Relaxed point defects in HgZn7Mg24O32 (P-42m)

Each is one defect in a periodic cell, named by the atoms that it adds and removes. Nearby atoms may have rearranged, and its site needn't be the most stable one. Unless it was free, the lattice is the bulk crystal's, which may come from another functional.

Hg in place of one O atom (Hg3Mg48O63Zn14, charge -2), loosely relaxed in r2SCAN:
128
Lattice="6.0063 6.0063 0 -6.0063 6.0063 0 0 0 17.0252" pbc="T T T"
O -3.006 5.996 2.049
Mg 1.498 1.5 2.077
O -0.014 3.003 2.052
O 2.991 2.994 2.134
Mg -1.531 4.48 2.116
Mg 1.503 4.494 2.119
Mg 4.485 4.489 2.082
O 2.988 6.008 2.05
Mg -1.515 7.511 2.117
Mg 1.515 7.524 2.122
Mg 4.476 7.52 2.136
O 0 8.999 2.051
Mg 1.513 10.487 2.136
O -0.009 6.003 2.248
O 5.986 5.99 2.224
O 2.996 9.005 2.171
O 1.439 1.439 4.057
O -1.52 4.495 4.139
O 4.516 4.521 4.077
O 1.506 7.509 4.149
Mg -3.005 9.006 4.126
Mg -0.018 3.001 4.24
O 1.479 4.513 4.199
Mg -3.008 6 4.244
Mg -0.005 6.003 4.208
Mg 5.973 5.976 4.199
O -1.489 7.489 4.193
O 4.482 7.505 4.226
Mg -0.008 9.01 4.248
Mg 2.994 9.005 4.239
O 1.5 10.497 4.225
Mg 2.999 5.993 4.254
Zn 1.297 1.358 6.224
O 0.001 6.014 6.213
O 5.969 5.974 6.245
Mg 1.308 4.674 6.331
Mg -1.298 7.359 6.322
O 2.99 9.005 6.293
O -0.168 3.081 6.353
Zn -1.545 4.476 6.413
O -2.925 5.883 6.358
O 2.921 6.108 6.369
Zn 1.537 7.536 6.413
Mg 4.438 7.546 6.369
O 0.139 8.938 6.364
Mg 1.543 10.465 6.369
Zn -1.38 10.584 6.415
Hg 2.941 2.95 6.667
O -1.542 1.542 8.468
Zn -3 3.022 8.535
Mg 0.051 2.973 8.496
O -4.476 4.477 8.468
O 1.361 4.648 8.481
Mg 3.01 5.991 8.518
Mg -3.039 6.062 8.501
O -1.372 7.381 8.478
Mg -0.02 9.027 8.517
Zn -0.002 0.02 8.631
O -1.539 4.483 8.621
Zn -0.017 5.999 8.612
O 1.536 7.548 8.622
O 4.649 4.666 8.784
O -4.643 7.365 8.809
Zn 3.027 3.053 9.006
Zn -1.497 1.525 10.623
Zn -4.499 4.529 10.623
O -3.006 3.012 10.732
O -0.003 3.025 10.699
Mg -1.516 4.499 10.662
Zn 1.475 4.541 10.681
O -2.987 6.011 10.703
O 2.996 6.021 10.696
Zn -1.471 7.488 10.68
Mg 1.516 7.53 10.665
O 0.006 9.011 10.693
O -0.003 0.009 10.846
Mg 1.469 1.475 10.767
Mg 4.551 4.56 10.765
O 0 6.016 10.762
O 3.011 3.011 10.893
Mg -0.002 0.004 12.792
O -1.514 1.516 12.822
O 1.503 1.509 12.819
Mg -3.006 3.007 12.754
Mg -0.011 3.011 12.778
Mg 3.003 3.007 12.831
O -4.498 4.498 12.821
O -1.509 4.502 12.78
O 1.5 4.509 12.833
O 4.5 4.505 12.819
Mg -3 6 12.779
Mg -0.002 6.009 12.754
Mg 2.998 6.019 12.777
O -1.502 7.512 12.833
O 1.504 7.516 12.778
Mg 0.008 9.009 12.776
O -0.003 0.003 14.734
O -0.002 6.008 14.717
O 3 3.004 14.822
O 3 9.011 14.795
Mg 1.512 1.517 14.874
O -0.006 3.007 14.915
Mg -1.522 4.488 14.858
Mg 1.509 4.497 14.879
Mg 4.488 4.492 14.874
O -3.004 6.005 14.914
O 2.998 6.01 14.915
Mg -1.514 7.519 14.879
Mg 1.515 7.526 14.858
Mg 4.479 7.532 14.872
O -0.001 9.009 14.915
Mg 1.52 10.49 14.872
O 1.596 1.6 16.984
Mg -0.012 3.005 17.005
Zn 3 3.002 16.996
O -1.604 4.406 16.987
O 1.594 4.407 16.996
O 4.401 4.404 16.986
Mg -3.006 5.998 17.003
Hg -0.002 6.005 17.009
Mg 2.996 6.013 17.005
Hg 6.003 6.005 17.006
O -1.601 7.601 16.996
O 1.596 7.606 16.986
O 4.4 7.608 16.994
Mg 0.004 9.005 17.005
Zn 3 9.008 17.005
O 1.599 10.408 16.994

Hg in place of one O atom (Hg3Mg48O63Zn14, charge +1, atomic moments summing to 0.8 μB), loosely relaxed in r2SCAN:
128
Lattice="6.0063 6.0063 0 -6.0063 6.0063 0 0 0 17.0252" pbc="T T T"
Mg -1.524 1.523 2.136
Mg 1.503 1.505 2.085
O -0.001 3.009 2.097
O 3.004 3.004 2.121
Mg -4.483 4.485 2.136
Mg -1.524 4.486 2.132
Mg 1.503 4.504 2.102
Mg 4.506 4.506 2.082
O -3 6.009 2.098
O 2.999 6.006 2.096
Mg -1.502 7.509 2.102
Mg 1.524 7.529 2.13
O 0.001 9.005 2.096
O -3.003 3.004 2.217
O 0.002 0.003 2.252
O 0.001 6.006 2.277
Mg 3.003 3.004 4.04
O -1.493 10.518 4.149
Mg 0.005 0.006 4.212
O 1.498 1.501 4.159
Mg -0.007 3.004 4.246
O -1.503 4.509 4.22
Mg -3.006 6.007 4.248
Mg 0.001 6.007 4.234
Mg 3.006 6.011 4.245
O 1.504 7.505 4.218
Mg 0.012 9.01 4.242
O -1.502 1.504 4.272
Mg -3.002 3.005 4.259
O -4.502 4.507 4.272
O 1.513 4.493 4.267
O -1.511 7.523 4.267
O 0.001 0.003 6.324
Zn 1.318 1.358 6.334
Mg 1.294 4.688 6.346
O -0.002 6.006 6.322
Mg -1.3 7.322 6.345
Zn -1.312 10.664 6.29
O -3.003 3.005 6.374
O -0.084 3.049 6.386
Mg -4.463 4.466 6.379
Zn -1.55 4.48 6.389
O -2.972 5.958 6.386
O 2.968 6.058 6.384
Zn 1.548 7.534 6.387
Mg 4.462 7.549 6.379
O 0.083 8.964 6.383
Hg 3.009 3.011 6.553
Mg 0.008 2.993 8.522
O 1.509 4.487 8.454
Mg -3.018 6.024 8.52
Mg 3.01 5.981 8.518
O -1.521 7.523 8.452
O 4.508 7.495 8.477
Mg -0.022 9.017 8.519
Zn 2.996 9.006 8.543
O 1.488 10.519 8.476
O -1.49 4.524 8.569
Zn -0.006 6.005 8.587
Zn 5.992 5.995 8.625
O 1.48 7.483 8.568
O 1.48 1.484 8.686
O 4.502 4.502 8.685
Zn 2.984 2.991 8.941
O 0.002 3.014 10.646
O -2.993 6.013 10.645
O 2.983 5.993 10.646
O -0.011 8.991 10.645
O 3 9.008 10.649
Mg 1.469 1.47 10.733
Mg -1.512 4.498 10.652
Zn 1.468 4.528 10.723
Mg 4.525 4.525 10.731
O -0.002 6.004 10.674
O 6 6.002 10.712
Zn -1.476 7.477 10.723
Mg 1.506 7.512 10.651
Zn 4.485 7.514 10.66
Zn 1.508 10.496 10.66
O 2.999 2.998 10.819
O -1.508 4.499 12.735
Mg -0.002 6.006 12.734
Mg 6.004 6.005 12.742
O 1.505 7.513 12.735
Mg 3.002 9.009 12.74
O 1.498 1.498 12.774
Mg -0.009 3.004 12.766
Mg 3.001 3.002 12.799
O 1.498 4.506 12.798
O 4.505 4.505 12.773
Mg -3.003 5.998 12.766
Mg 3 6.013 12.766
O -1.502 7.506 12.799
O 4.495 7.516 12.772
Mg 0.007 9.007 12.766
O 1.508 10.503 12.772
O -0.001 6.006 14.705
O 6.005 6.006 14.707
O -3.004 3.004 14.783
O 3.002 3.003 14.805
Mg -1.52 4.487 14.845
Mg 1.518 7.526 14.844
Mg 1.51 1.512 14.858
O -0.007 3.004 14.897
Mg -4.485 4.485 14.86
Mg 1.51 4.495 14.868
Mg 4.493 4.495 14.857
O -3.004 6.001 14.896
O 3.001 6.012 14.896
Mg -1.512 7.518 14.868
Mg 4.483 7.528 14.86
O 0.004 9.009 14.896
Hg 0 0.001 16.992
O 1.591 1.591 16.997
Zn -3.003 3.004 16.996
Mg -0.009 3.004 17.004
Zn 3.004 3.004 16.981
O -4.41 4.411 17.012
O -1.595 4.413 17.009
O 1.589 4.418 17.002
O 4.415 4.417 16.995
Mg -3.003 5.999 17.004
Hg -0.001 6.007 17.001
Mg 3.002 6.015 17.004
O -1.59 7.595 17.002
O 1.594 7.601 17.008
O 4.409 7.602 17.012
Mg 0.008 9.009 17.004

Hg in place of one O atom (Hg3Mg48O63Zn14, charge -1, atomic moments summing to 0.7 μB), loosely relaxed in r2SCAN:
128
Lattice="6.0063 6.0063 0 -6.0063 6.0063 0 0 0 17.0252" pbc="T T T"
Mg 1.489 1.494 2.071
O -0.02 3.002 2.056
O 2.986 2.991 2.109
Mg -1.539 4.476 2.123
Mg 1.494 4.492 2.119
Mg 4.479 4.485 2.082
O -3.011 5.994 2.054
O 2.982 6.002 2.058
Mg -1.519 7.507 2.12
Mg 1.512 7.522 2.132
Mg 4.467 7.519 2.142
O -0.007 8.995 2.059
Mg 1.51 10.482 2.142
O 5.977 5.983 2.219
O 2.99 9.002 2.181
O -0.014 6 2.251
O 1.433 1.437 4.053
Mg 2.989 2.995 4.07
O 4.5 4.506 4.088
Mg -0.027 3 4.24
O -1.523 4.497 4.155
O 1.477 4.506 4.223
Mg -3.014 5.998 4.249
Mg -0.013 6.002 4.22
Mg 5.959 5.964 4.198
O -1.504 7.496 4.225
O 1.497 7.503 4.169
O 4.48 7.5 4.244
Mg 2.988 9.002 4.25
O 1.492 10.498 4.244
Mg 2.998 5.989 4.258
Mg -0.014 9.01 4.255
Zn 1.261 1.336 6.204
Mg 1.302 4.689 6.347
O 0.004 6.019 6.258
O 5.958 5.963 6.272
O 2.985 9.002 6.323
O -0.171 3.084 6.367
Zn -1.551 4.477 6.407
O -2.924 5.893 6.375
O 2.929 6.096 6.381
Mg -1.284 7.358 6.354
Zn 1.54 7.536 6.405
Mg 4.433 7.545 6.378
O 0.132 8.943 6.382
Mg 1.541 10.466 6.378
Zn -1.382 10.58 6.456
Hg 2.915 2.921 6.614
O -1.521 1.53 8.483
Zn -2.991 3.028 8.539
Mg 0.042 2.983 8.508
O -4.482 4.499 8.485
O 1.418 4.601 8.498
Mg 3.014 6.011 8.53
Mg -3.027 6.054 8.511
O -1.403 7.431 8.507
Mg 0.012 9.029 8.532
Zn 0.023 0.041 8.637
O -1.515 4.503 8.62
Zn -0.001 6.006 8.613
O 1.526 7.531 8.618
O 4.628 4.639 8.773
O -4.586 7.424 8.79
Zn -2.912 9.078 8.948
Zn -1.498 1.53 10.649
Mg 1.482 1.487 10.749
O -3.002 3.014 10.714
O 0.002 3.028 10.693
Zn -4.49 4.525 10.652
Mg -1.509 4.502 10.662
Zn 1.478 4.542 10.688
O -2.982 6.014 10.697
O 0.007 6.015 10.742
O 2.997 6.018 10.69
Zn -1.463 7.485 10.692
Mg 1.519 7.529 10.665
O 0.007 9.01 10.689
O 0.008 0.018 10.812
O 3.015 3.021 10.837
Mg 4.56 4.567 10.758
Mg 0.004 0.01 12.781
O -1.511 1.516 12.808
O 1.509 1.514 12.797
Mg -3.004 3.008 12.754
Mg -0.009 3.013 12.775
Mg 3.006 3.011 12.809
O -4.496 4.502 12.809
O -1.506 4.505 12.767
O 1.504 4.508 12.815
O 4.504 4.509 12.799
Mg -2.998 6.002 12.776
Mg 0.001 6.009 12.751
Mg 2.999 6.02 12.775
O -1.501 7.515 12.814
O 1.506 7.517 12.766
Mg 0.01 9.011 12.774
O -0.002 0.003 14.735
O -0.003 6.008 14.722
O 3 3.004 14.815
O 2.999 9.01 14.797
Mg 1.513 1.518 14.863
O -0.007 3.006 14.908
Mg -1.523 4.488 14.852
Mg 1.509 4.494 14.872
Mg 4.486 4.49 14.863
O -3.004 6.004 14.907
O 2.998 6.009 14.907
Mg -1.517 7.52 14.871
Mg 1.515 7.526 14.853
Mg 4.478 7.531 14.868
O -0.001 9.009 14.908
Mg 1.52 10.489 14.868
O 1.586 1.59 16.98
Mg -0.016 3.002 17.002
Zn 2.996 2.999 16.989
O -1.603 4.409 16.989
O 1.583 4.411 16.995
O 4.401 4.406 16.983
Mg -3.009 5.995 17.001
Hg -0.007 6.003 17.009
Mg 2.992 6.01 17.003
Hg 5.997 6.001 16.998
O -1.6 7.594 16.994
O 1.587 7.597 16.989
O 4.4 7.6 16.998
Mg 0 9.003 17.004
Zn 2.996 9.006 17.006
O 1.59 10.412 16.998

Zn in place of one O atom (Hg2Mg48O63Zn15, charge +2), loosely relaxed in r2SCAN:
128
Lattice="6.0063 6.0063 0 -6.0063 6.0063 0 0 0 17.0252" pbc="T T T"
O -1.617 4.397 0.045
O 1.599 4.402 0.036
O -1.591 7.62 0.009
O 1.599 7.625 0.013
Hg 0 0.004 0.723
Mg -4.022 4.351 1.719
Mg 4.07 4.372 1.828
O -0.004 2.975 2.13
O -2.975 5.996 2.089
O 2.974 6.008 2.094
Mg -1.509 7.495 2.144
Mg 1.512 7.499 2.142
Mg -4.398 7.604 2.126
Mg 4.399 7.607 2.147
O 0.022 9.027 2.098
Mg -1.426 4.503 2.163
Mg 1.431 4.502 2.162
O -2.951 2.956 2.293
O 0 6.017 2.303
O -3.05 8.96 2.266
Zn 0.067 10.842 2.917
O -1.432 10.568 4.139
O 1.481 1.5 4.209
O -1.487 1.505 4.285
Mg -3.003 3.005 4.313
Mg -0.002 3.047 4.293
Mg 2.991 2.997 4.296
O -1.518 4.509 4.251
O 1.512 4.508 4.278
Mg -3.007 6.015 4.279
Mg -0.003 6 4.322
Mg 3.003 6.013 4.276
O -1.515 7.513 4.287
O 1.508 7.514 4.254
O 1.418 10.573 4.295
Mg -0.005 8.866 4.415
Mg 0.011 0.287 4.686
O -3.03 3.035 6.347
O 3.022 3.039 6.327
O 0.002 2.993 6.385
Zn -1.511 4.534 6.422
Mg 1.5 4.524 6.401
O -3.044 6.032 6.384
O -0.007 6.019 6.359
O 3.023 6.012 6.379
Mg -1.521 7.505 6.426
Zn 1.507 7.495 6.439
O -0.02 9.03 6.416
Mg -1.564 1.566 6.486
Zn 1.556 1.584 6.519
Mg -4.515 4.514 6.474
Zn 4.484 4.514 6.505
O 5.982 6.026 6.533
O -1.533 1.54 8.5
Mg -0.008 3.029 8.536
O -4.504 4.511 8.5
O -1.508 4.525 8.524
O 1.498 4.519 8.454
Mg -3.009 6.019 8.543
Zn -0.012 6.024 8.539
Mg 2.992 6.019 8.545
O -1.522 7.526 8.466
O 1.493 7.517 8.529
Mg -0.009 9.017 8.545
Zn -0.009 0.033 8.598
O 1.508 1.535 8.563
Zn -3.019 3.033 8.561
Zn 3.003 3.04 8.569
O 4.491 4.516 8.57
Zn -1.517 1.525 10.649
Mg 1.498 1.518 10.646
O -3.013 3.018 10.648
O -0.006 3.02 10.61
Mg -1.51 4.515 10.628
Zn 1.492 4.521 10.626
O -3.008 6.018 10.614
O -0.01 6.018 10.626
O 2.993 6.016 10.615
Zn -1.517 7.527 10.626
Mg 1.496 7.52 10.628
O -0.007 9.019 10.615
O -0.009 0.017 10.654
O 2.993 3.02 10.654
Zn -4.514 4.521 10.652
Mg 4.496 4.515 10.65
Mg -0.006 0.005 12.724
O 1.495 1.506 12.721
Mg -3.004 3.005 12.708
Mg -0.003 3.004 12.711
Mg 2.995 3.008 12.714
O -1.505 4.504 12.701
O 1.497 4.505 12.74
O 4.497 4.508 12.725
Mg -3.008 6.013 12.711
Mg -0.004 6.009 12.668
Mg 3.001 6.01 12.713
O -1.509 7.517 12.732
O 1.5 7.514 12.699
Mg -0.005 9.017 12.711
O -1.504 1.506 12.756
O -4.505 4.508 12.757
O -2.989 2.991 14.748
O -0.003 6.006 14.674
Mg -1.456 1.457 14.833
Mg 1.455 1.464 14.824
O 2.988 2.996 14.759
Mg -4.538 4.541 14.822
Mg -1.509 4.493 14.764
Mg 1.505 4.491 14.788
Mg 4.53 4.539 14.826
O 6.004 6.004 14.76
Mg -1.509 7.524 14.772
Mg 1.505 7.52 14.758
O -0.004 3.022 14.882
O -2.973 6.016 14.852
O 2.972 6.013 14.863
O -0.004 8.986 14.854
Zn 2.966 2.97 16.78
Zn 3.05 8.961 16.752
O -4.41 4.435 16.865
O 4.406 4.433 16.914
Hg 0 6 16.948
Mg 2.993 6.042 16.915
Mg -2.988 6.053 16.894
Mg -0.001 9.028 16.913
Mg -0.002 2.969 16.969
O -4.455 7.547 16.978
O 4.462 7.541 16.984

Zn in place of one O atom (Hg2Mg48O63Zn15, charge -2), loosely relaxed in r2SCAN:
128
Lattice="6.0063 6.0063 0 -6.0063 6.0063 0 0 0 17.0252" pbc="T T T"
Mg 1.504 1.506 2.095
O -0.013 3.005 2.058
Mg -1.53 4.483 2.129
Mg 1.507 4.49 2.139
Mg 4.487 4.489 2.096
O -3.003 6 2.055
O 2.988 6.006 2.056
Mg -1.517 7.518 2.138
Mg 1.516 7.522 2.134
O 0.002 8.999 2.057
O 2.995 2.998 2.169
O 5.991 5.996 2.23
Mg 4.477 7.519 2.151
O 2.996 9.006 2.183
Mg 1.513 10.491 2.15
O -0.009 6.004 2.258
O 1.443 1.445 4.075
O 4.531 4.536 4.082
O -1.519 4.498 4.156
O 1.48 4.513 4.226
Mg -0.004 6.003 4.234
Mg 5.987 5.99 4.228
O -1.489 7.49 4.22
O 1.505 7.508 4.163
O 4.487 7.51 4.239
Mg -3.006 9.005 4.198
O 1.503 10.499 4.238
Mg -0.015 2.998 4.258
Mg -3.014 6.004 4.262
Mg 3.006 5.995 4.27
Mg -0.005 9.014 4.264
Mg 2.996 9.005 4.261
O -0.001 6.01 6.25
Zn 1.388 1.447 6.284
O 5.988 5.993 6.279
O 2.993 9.004 6.308
O -0.158 3.074 6.368
Mg -4.476 4.477 6.382
Zn -1.549 4.481 6.418
Mg 1.329 4.635 6.363
O -2.94 5.907 6.371
O 2.941 6.094 6.378
Mg -1.33 7.386 6.353
Zn 1.539 7.528 6.418
Mg 4.462 7.532 6.383
O 0.14 8.945 6.375
Zn -1.437 10.521 6.375
Zn -3.038 8.971 6.68
O -1.543 1.542 8.479
Zn -3.002 3.019 8.526
Mg 0.039 2.978 8.506
O -4.474 4.477 8.478
O 1.369 4.637 8.5
Mg 3.012 5.991 8.519
Mg -3.035 6.055 8.506
O -1.383 7.395 8.493
Mg -0.014 9.029 8.518
Zn -0.007 0.013 8.57
O -1.539 4.485 8.614
Zn -0.015 6.003 8.57
O 1.531 7.541 8.614
O 1.356 1.356 8.766
O 4.644 4.657 8.753
Zn 3.02 3.036 8.863
Zn -1.495 1.51 10.614
Zn -4.508 4.528 10.613
Mg 1.467 1.473 10.728
O -3.006 3.011 10.725
O -0.004 3.02 10.692
Mg -1.516 4.499 10.651
Zn 1.474 4.536 10.666
Mg 4.544 4.552 10.73
O -2.992 6.01 10.695
O 2.99 6.014 10.692
Zn -1.473 7.488 10.667
Mg 1.513 7.524 10.653
O 0.002 9.005 10.689
O -0.005 0.006 10.83
O 3.007 3.011 10.802
O -0.003 6.012 10.755
Mg -3.006 3.006 12.745
Mg -0.002 6.009 12.743
Mg -0.003 0.004 12.775
O -1.513 1.515 12.821
O 1.507 1.513 12.8
Mg -0.012 3.008 12.76
Mg 3.002 3.006 12.79
O -4.498 4.5 12.821
O -1.507 4.503 12.775
O 1.503 4.504 12.82
O 4.495 4.5 12.801
Mg -3.002 5.999 12.761
Mg 3 6.02 12.76
O -1.507 7.516 12.821
O 1.503 7.514 12.775
Mg 0.009 9.012 12.759
O -0.003 6.007 14.719
O 6.003 6.008 14.732
O 2.999 3.003 14.813
O 3 9.01 14.795
Mg 1.515 1.519 14.862
O -0.006 3.005 14.908
Mg -1.523 4.487 14.85
Mg 1.51 4.492 14.871
Mg 4.484 4.488 14.862
O -3.006 6.005 14.908
O 2.997 6.008 14.908
Mg -1.518 7.521 14.871
Mg 1.515 7.526 14.85
Mg 4.477 7.531 14.87
O -0.003 9.008 14.907
Mg 1.52 10.488 14.869
O 1.592 1.597 16.985
Mg -0.012 3.004 17.004
Zn 2.999 3.001 17.004
O -1.601 4.41 16.986
O 1.589 4.409 16.998
O 4.403 4.407 16.986
Mg -3.006 5.999 17.003
Hg -0.004 6.003 17.012
Mg 2.994 6.01 17.004
Hg 6.001 6.005 17.004
O -1.599 7.597 16.998
O 1.59 7.599 16.984
O 4.402 7.602 16.998
Mg 0.001 9.004 17.004
Zn 2.998 9.007 17.014
O 1.593 10.412 16.996

Zn in place of one O atom (Hg2Mg48O63Zn15, charge -1, atomic moments summing to 0.7 μB), loosely relaxed in r2SCAN:
128
Lattice="6.0063 6.0063 0 -6.0063 6.0063 0 0 0 17.0252" pbc="T T T"
Mg 1.495 1.501 2.093
O -0.019 3.003 2.069
Mg -1.536 4.481 2.136
Mg 1.497 4.489 2.134
Mg 4.482 4.488 2.103
O -3.009 6 2.068
O 2.982 6.001 2.07
Mg -1.522 7.514 2.136
Mg 1.511 7.522 2.142
O -0.007 8.998 2.073
O 2.989 2.996 2.154
O 5.983 5.991 2.239
Mg 4.47 7.517 2.153
O 2.991 9.004 2.193
Mg 1.509 10.488 2.153
O -0.013 6.003 2.271
O 1.444 1.45 4.085
O 4.513 4.521 4.115
Mg 2.985 2.995 4.151
O -1.522 4.502 4.175
O 1.48 4.502 4.243
Mg -0.013 6.004 4.247
Mg 5.979 5.985 4.234
O -1.507 7.504 4.25
O 1.496 7.502 4.184
Mg -0.027 2.997 4.253
Mg -3.018 6.003 4.262
Mg 2.999 5.993 4.267
O 4.483 7.504 4.254
Mg -0.008 9.014 4.265
Mg 2.989 9.004 4.265
O 1.496 10.502 4.255
Zn 1.365 1.442 6.269
O 0.002 6.015 6.291
O 5.986 5.993 6.309
O 2.987 9.003 6.335
O -0.166 3.073 6.375
Mg -4.48 4.48 6.385
Zn -1.556 4.482 6.409
Mg 1.316 4.635 6.355
O -2.937 5.917 6.382
O 2.942 6.079 6.384
Mg -1.32 7.387 6.368
Zn 1.541 7.53 6.408
Mg 4.457 7.529 6.384
O 0.13 8.952 6.386
Zn -1.439 10.522 6.402
Zn 2.947 2.955 6.614
O -1.524 1.527 8.485
Zn -2.992 3.02 8.527
Mg 0.033 2.982 8.508
O -4.479 4.494 8.486
O 1.435 4.574 8.485
Mg -3.024 6.049 8.511
Mg 3.016 5.998 8.52
O -1.421 7.444 8.5
Mg 0.003 9.03 8.524
Zn 0.013 0.02 8.587
O -1.509 4.508 8.609
Zn 0.003 6.006 8.571
O 1.517 7.518 8.605
O 4.614 4.621 8.745
O -4.59 7.419 8.751
Zn -2.939 9.053 8.84
Zn -1.495 1.517 10.627
Zn -4.495 4.521 10.628
Mg 1.479 1.483 10.721
O -3.001 3.011 10.701
O 0.003 3.025 10.681
Mg -1.508 4.503 10.652
Zn 1.479 4.536 10.677
Mg 4.549 4.554 10.73
O -2.984 6.014 10.685
O 0.007 6.012 10.723
O 2.994 6.012 10.68
Zn -1.466 7.487 10.681
Mg 1.517 7.524 10.653
O 0.005 9.006 10.679
O 0.005 0.012 10.79
O 3.013 3.016 10.771
Mg -3.004 3.007 12.744
Mg 0 6.008 12.74
Mg 0.002 0.007 12.764
O -1.51 1.514 12.801
O 1.51 1.514 12.781
Mg -0.01 3.009 12.764
Mg 3.005 3.008 12.782
O -4.497 4.501 12.801
O -1.505 4.504 12.761
O 1.506 4.504 12.804
O 4.501 4.503 12.785
Mg -3 6 12.765
Mg 3.001 6.019 12.764
O -1.504 7.516 12.804
O 1.505 7.514 12.76
Mg 0.01 9.011 12.764
O -0.003 0.002 14.727
O -0.003 6.007 14.717
O 3 3.003 14.807
O 2.999 9.009 14.793
Mg 1.513 1.519 14.857
O -0.007 3.005 14.905
Mg -1.524 4.487 14.85
Mg 1.51 4.491 14.867
Mg 4.485 4.489 14.859
O -3.006 6.004 14.904
O 2.998 6.008 14.904
Mg -1.519 7.52 14.868
Mg 1.514 7.525 14.85
Mg 4.478 7.53 14.866
O -0.003 9.008 14.905
Mg 1.519 10.489 14.866
O 1.587 1.592 16.988
Mg -0.016 3.003 17.006
Zn 2.995 3 16.998
O -1.603 4.41 16.994
O 1.584 4.41 16.999
O 4.401 4.406 16.991
Mg -3.009 5.997 17.006
Hg -0.008 6.003 17.013
Mg 2.991 6.008 17.007
Hg 5.998 6.002 17.001
O -1.601 7.595 17
O 1.586 7.596 16.994
O 4.4 7.599 17.003
Mg -0.002 9.004 17.008
Zn 2.995 9.006 17.015
O 1.589 10.413 17.002
